Relaxed point defects in Zr3Os3SiP2 (P-62m)

Each is one defect in a periodic cell, named by the atoms that it adds and removes. Nearby atoms may have rearranged, and its site needn't be the most stable one. Unless it was free, the lattice is the bulk crystal's, which may come from another functional.

One interstitial H atom (HOs6P4Si2Zr6), relaxed in r2SCAN with the lattice free:
19
Lattice="6.4534 0.0379 -0.0036 3.1938 -5.6077 0.0036 0.0043 0.0074 -7.7465" pbc="T T T"
Os 8.063 -5.556 -5.818
Os 4.014 -4.188 -5.802
P 6.457 -3.689 -5.83
P 3.224 -1.823 -5.83
Os 0.805 -1.366 -5.818
H 4.058 -4.112 -4.007
Zr 5.932 -5.587 -3.878
Zr 1.844 -3.227 -3.878
Zr 5.086 -2.332 -3.874
Si 6.391 -0.071 -3.878
Os 3.999 -4.215 -1.972
Os 8.051 -5.573 -1.938
P 6.445 -3.705 -1.936
P 3.217 -1.842 -1.936
Os 0.797 -1.385 -1.938
Zr 5.924 -5.573 -0.008
Zr 1.86 -3.226 -0.008
Zr 5.079 -2.344 -0.011
Si 6.448 0.028 -0.013
